Relaxed structures: Pm-3m AuZn(100) on P63mc ZnO(10-10)

5 cells of AuZn(100) on 3 of ZnO(10-10), with [010] along [1-210]; the film is strained by +2.9% and −0.6% in the plane and −1.9% along its normal. The learned potential PET-MAD placed the film on the substrate, for up to three pairs of terminations. DFT then relaxed up to 6 Å on each side of the interface, with the rest of the substrate held and the rest of the film rigid, and the same atoms of each slab alone.

The interface (20 Au, 48 O and 68 Zn atoms), relaxed in r2SCAN+rVV10:
136
Lattice="3.232 0 0 0 15.6056 0 0 0 46.08" pbc="T T F"
O 1.613 3.217 6.504
O 1.613 8.418 6.504
O 1.613 13.62 6.504
Zn 1.609 5.027 6.828
Zn 1.609 10.229 6.828
Zn 1.609 15.431 6.828
Zn 3.229 2.608 7.306
Zn 3.229 7.809 7.306
Zn 3.229 13.011 7.306
O 3.225 0.644 7.433
O 3.225 5.846 7.433
O 3.225 11.047 7.433
O 3.231 3.235 9.262
Zn 3.231 5.194 9.335
O 3.231 8.436 9.262
Zn 3.231 10.396 9.335
O 3.231 13.638 9.262
Zn 3.231 15.598 9.335
O 1.615 0.644 10.212
Zn 1.615 2.624 10.18
O 1.615 5.846 10.212
Zn 1.615 7.826 10.18
O 1.615 11.048 10.212
Zn 1.615 13.028 10.18
Zn 1.616 0.002 12.066
O 1.616 3.228 12.066
Zn 1.616 5.204 12.066
O 1.616 8.43 12.066
Zn 1.616 10.406 12.066
O 1.616 13.632 12.066
O 0 0.627 12.999
Zn 0 2.603 12.999
O 0 5.829 12.999
Zn 0 7.805 12.999
O 0 11.031 12.999
Zn 0 13.007 12.999
Zn 0 0.002 14.865
O 0 3.228 14.865
Zn 0 5.204 14.865
O 0 8.43 14.865
Zn 0 10.406 14.865
O 0 13.632 14.865
O 1.616 0.627 15.798
Zn 1.616 2.603 15.798
O 1.616 5.829 15.798
Zn 1.616 7.805 15.798
O 1.616 11.031 15.798
Zn 1.616 13.007 15.798
Zn 1.616 0.002 17.664
O 1.616 3.228 17.664
Zn 1.616 5.204 17.664
O 1.616 8.43 17.664
Zn 1.616 10.406 17.664
O 1.616 13.632 17.664
O 0 0.627 18.597
Zn 0 2.603 18.597
O 0 5.829 18.597
Zn 0 7.805 18.597
O 0 11.031 18.597
Zn 0 13.007 18.597
Zn 0 0.002 20.463
O 0 3.228 20.463
Zn 0 5.204 20.463
O 0 8.43 20.463
Zn 0 10.406 20.463
O 0 13.632 20.463
O 1.616 0.627 21.396
Zn 1.616 2.603 21.396
O 1.616 5.829 21.396
Zn 1.616 7.805 21.396
O 1.616 11.031 21.396
Zn 1.616 13.007 21.396
Zn 1.619 5.156 23.235
O 1.62 8.448 23.244
Zn 1.62 10.423 23.241
Zn 1.619 -0.001 23.275
O 1.618 3.188 23.27
O 1.62 13.631 23.282
O 0.003 5.812 24.133
Zn 0.004 7.776 24.122
O 0.004 11.069 24.134
Zn 0.002 2.555 24.201
O 0.004 0.587 24.251
Zn 0.004 13.047 24.253
Zn 0.009 10.321 25.92
O 0.002 3.278 26.03
Zn 0.008 5.258 25.998
O 0.008 8.355 25.991
Zn 0.007 0.007 26.154
O 0.006 13.625 26.164
O 1.625 10.954 26.823
O 1.624 0.756 27.015
Zn 1.618 2.79 27.027
O 1.624 5.817 26.954
Zn 1.624 7.83 27.01
Zn 1.622 12.912 27.118
Zn 1.63 10.095 28.573
Zn 1.632 5.117 28.79
Zn 1.634 1.065 28.941
Au 0.018 3.123 29.431
Au 0.017 12.135 29.429
Zn 1.635 7.838 29.453
Zn 1.633 14.095 29.503
Au 0.017 6.129 30.607
Au 0.017 0.148 30.743
Au 0.017 9.642 30.767
Zn 1.635 2.017 31.747
Zn 1.635 11.554 31.655
Zn 1.635 4.671 32.041
Zn 1.636 7.907 32.12
Zn 1.636 14.21 32.238
Au 0.02 3.204 33.533
Au 0.02 12.535 33.529
Au 0.021 0.225 33.611
Au 0.02 6.336 33.589
Au 0.021 9.524 33.608
Zn 1.637 1.69 35.099
Zn 1.637 4.811 35.099
Zn 1.637 7.932 35.099
Zn 1.637 11.053 35.099
Zn 1.637 14.175 35.099
Au 0.022 0.13 36.608
Au 0.022 3.251 36.608
Au 0.022 6.372 36.608
Au 0.022 9.493 36.608
Au 0.022 12.614 36.608
Zn 1.633 1.688 38.249
Zn 1.633 4.809 38.249
Zn 1.633 7.93 38.249
Zn 1.633 11.051 38.249
Zn 1.633 14.172 38.249
Au 0.015 0.125 39.62
Au 0.015 3.246 39.62
Au 0.015 6.367 39.62
Au 0.015 9.488 39.62
Au 0.015 12.609 39.62

The strained slab of Pm-3m AuZn(100) alone (20 Au and 20 Zn atoms), relaxed in r2SCAN+rVV10:
40
Lattice="3.232 0 0 0 15.6056 0 0 0 24" pbc="T T F"
Zn 1.646 10.293 6.474
Zn 1.643 5.307 6.688
Zn 1.642 7.839 6.773
Zn 1.644 1.663 7.168
Zn 1.645 14.023 7.253
Au 0.029 12.069 7.469
Au 0.027 3.566 7.739
Au 0.029 0.074 8.448
Au 0.027 6.46 8.505
Au 0.029 9.384 8.5
Zn 1.645 11.291 9.64
Zn 1.644 4.639 9.765
Zn 1.646 1.787 9.892
Zn 1.645 14.143 9.989
Zn 1.645 7.944 10.089
Au 0.029 0.167 11.445
Au 0.03 3.257 11.414
Au 0.029 12.577 11.374
Au 0.029 6.288 11.454
Au 0.029 9.59 11.453
Zn 1.646 1.7 12.959
Zn 1.646 4.821 12.959
Zn 1.646 7.942 12.959
Zn 1.646 11.064 12.959
Zn 1.646 14.185 12.959
Au 0.031 0.14 14.468
Au 0.031 3.261 14.468
Au 0.031 6.382 14.468
Au 0.031 9.503 14.468
Au 0.031 12.624 14.468
Zn 1.642 1.698 16.109
Zn 1.642 4.819 16.109
Zn 1.642 7.94 16.109
Zn 1.642 11.061 16.109
Zn 1.642 14.182 16.109
Au 0.024 0.135 17.48
Au 0.024 3.256 17.48
Au 0.024 6.377 17.48
Au 0.024 9.498 17.48
Au 0.024 12.619 17.48

The interface (20 Au, 48 O and 68 Zn atoms), relaxed in r2SCAN+rVV10:
136
Lattice="3.232 0 0 0 15.6056 0 0 0 48" pbc="T T F"
O 1.613 3.217 7.425
O 1.613 8.418 7.425
O 1.613 13.62 7.425
Zn 1.609 5.027 7.749
Zn 1.609 10.229 7.749
Zn 1.609 15.431 7.749
Zn 3.229 2.608 8.227
Zn 3.229 7.809 8.227
Zn 3.229 13.011 8.227
O 3.225 0.644 8.354
O 3.225 5.846 8.354
O 3.225 11.047 8.354
O 3.231 3.235 10.183
O 3.231 8.436 10.183
O 3.231 13.638 10.183
Zn 3.231 5.194 10.256
Zn 3.231 10.396 10.256
Zn 3.231 15.598 10.256
O 1.615 0.644 11.133
Zn 1.615 2.624 11.101
O 1.615 5.846 11.133
Zn 1.615 7.826 11.101
O 1.615 11.048 11.133
Zn 1.615 13.028 11.101
Zn 1.616 0.002 12.987
O 1.616 3.228 12.987
Zn 1.616 5.204 12.987
O 1.616 8.43 12.987
Zn 1.616 10.406 12.987
O 1.616 13.632 12.987
O 0 0.627 13.92
Zn 0 2.603 13.92
O 0 5.829 13.92
Zn 0 7.805 13.92
O 0 11.031 13.92
Zn 0 13.007 13.92
Zn 0 0.002 15.786
O 0 3.228 15.786
Zn 0 5.204 15.786
O 0 8.43 15.786
Zn 0 10.406 15.786
O 0 13.632 15.786
O 1.616 0.627 16.719
Zn 1.616 2.603 16.719
O 1.616 5.829 16.719
Zn 1.616 7.805 16.719
O 1.616 11.031 16.719
Zn 1.616 13.007 16.719
Zn 1.616 0.002 18.585
O 1.616 3.228 18.585
Zn 1.616 5.204 18.585
O 1.616 8.43 18.585
Zn 1.616 10.406 18.585
O 1.616 13.632 18.585
O 0 0.627 19.518
Zn 0 2.603 19.518
O 0 5.829 19.518
Zn 0 7.805 19.518
O 0 11.031 19.518
Zn 0 13.007 19.518
Zn 0 0.002 21.384
O 0 3.228 21.384
Zn 0 5.204 21.384
O 0 8.43 21.384
Zn 0 10.406 21.384
O 0 13.632 21.384
O 1.616 0.627 22.317
Zn 1.616 2.603 22.317
O 1.616 5.829 22.317
Zn 1.616 7.805 22.317
O 1.616 11.031 22.317
Zn 1.616 13.007 22.317
O 1.616 3.243 24.177
Zn 1.616 5.219 24.185
O 1.616 8.424 24.184
Zn 1.616 10.402 24.186
O 1.616 13.612 24.191
Zn 1.615 15.585 24.168
O 3.231 0.629 25.066
Zn 0 2.592 25.069
O 3.232 5.834 25.119
Zn 0 7.808 25.105
O 3.232 11.003 25.124
Zn 3.232 12.967 25.108
Zn 3.231 15.598 26.933
O 0 3.218 26.956
Zn 3.231 5.189 26.988
O 0 8.442 26.984
Zn 3.231 10.421 27.029
O 3.231 13.626 26.968
O 1.615 0.591 27.806
Zn 1.616 2.522 27.791
Zn 1.616 7.76 27.849
O 1.615 11.117 27.847
O 1.615 5.82 27.87
Zn 1.615 13.07 27.911
Au 1.61 14.922 29.854
Au 1.609 5.247 30.085
Au 1.61 11.406 30.107
Au 1.608 2.332 30.336
Au 1.609 8.494 30.303
Zn 3.226 13.29 31.068
Zn 3.224 0.636 31.526
Zn 3.224 6.853 31.472
Zn 3.224 3.881 31.671
Zn 3.224 10.053 31.697
Au 1.607 11.846 32.921
Au 1.606 14.725 33.047
Au 1.607 5.458 33.126
Au 1.607 2.182 33.227
Au 1.607 8.518 33.252
Zn 3.223 3.827 34.615
Zn 3.223 10.215 34.56
Zn 3.223 13.174 34.609
Zn 3.223 0.619 34.661
Zn 3.223 6.929 34.677
Au 1.607 2.245 36.197
Au 1.607 5.366 36.197
Au 1.607 8.487 36.197
Au 1.607 11.608 36.197
Au 1.607 14.729 36.197
Zn 3.224 0.686 37.685
Zn 3.224 3.807 37.685
Zn 3.224 6.928 37.685
Zn 3.224 10.05 37.685
Zn 3.224 13.171 37.685
Au 1.607 2.245 39.287
Au 1.607 5.366 39.287
Au 1.607 8.487 39.287
Au 1.607 11.608 39.287
Au 1.607 14.729 39.287
Zn 3.222 0.686 40.595
Zn 3.222 3.807 40.595
Zn 3.222 6.928 40.595
Zn 3.222 10.049 40.595
Zn 3.222 13.17 40.595

The strained slab of Pm-3m AuZn(100) alone (20 Au and 20 Zn atoms), relaxed in r2SCAN+rVV10:
40
Lattice="3.232 0 0 0 15.6056 0 0 0 24" pbc="T T F"
Au 1.608 2.256 6.758
Au 1.608 5.271 6.767
Au 1.61 8.24 6.794
Au 1.61 11.902 6.778
Au 1.609 14.854 6.764
Zn 3.226 10.073 7.706
Zn 3.224 0.733 8.17
Zn 3.224 3.779 8.168
Zn 3.224 6.81 8.217
Zn 3.224 13.312 8.218
Au 1.601 8.573 9.739
Au 1.604 11.521 9.722
Au 1.609 2.253 9.819
Au 1.605 5.365 9.85
Au 1.607 14.743 9.853
Zn 3.222 13.109 11.25
Zn 3.223 0.694 11.318
Zn 3.223 3.808 11.317
Zn 3.221 6.988 11.258
Zn 3.221 10.056 11.285
Au 1.607 2.249 12.842
Au 1.607 5.37 12.842
Au 1.607 8.491 12.842
Au 1.607 11.613 12.842
Au 1.607 14.734 12.842
Zn 3.223 0.691 14.329
Zn 3.223 3.812 14.329
Zn 3.223 6.933 14.329
Zn 3.223 10.054 14.329
Zn 3.223 13.175 14.329
Au 1.606 2.249 15.932
Au 1.606 5.37 15.932
Au 1.606 8.492 15.932
Au 1.606 11.613 15.932
Au 1.606 14.734 15.932
Zn 3.221 0.69 17.239
Zn 3.221 3.812 17.239
Zn 3.221 6.933 17.239
Zn 3.221 10.054 17.239
Zn 3.221 13.175 17.239
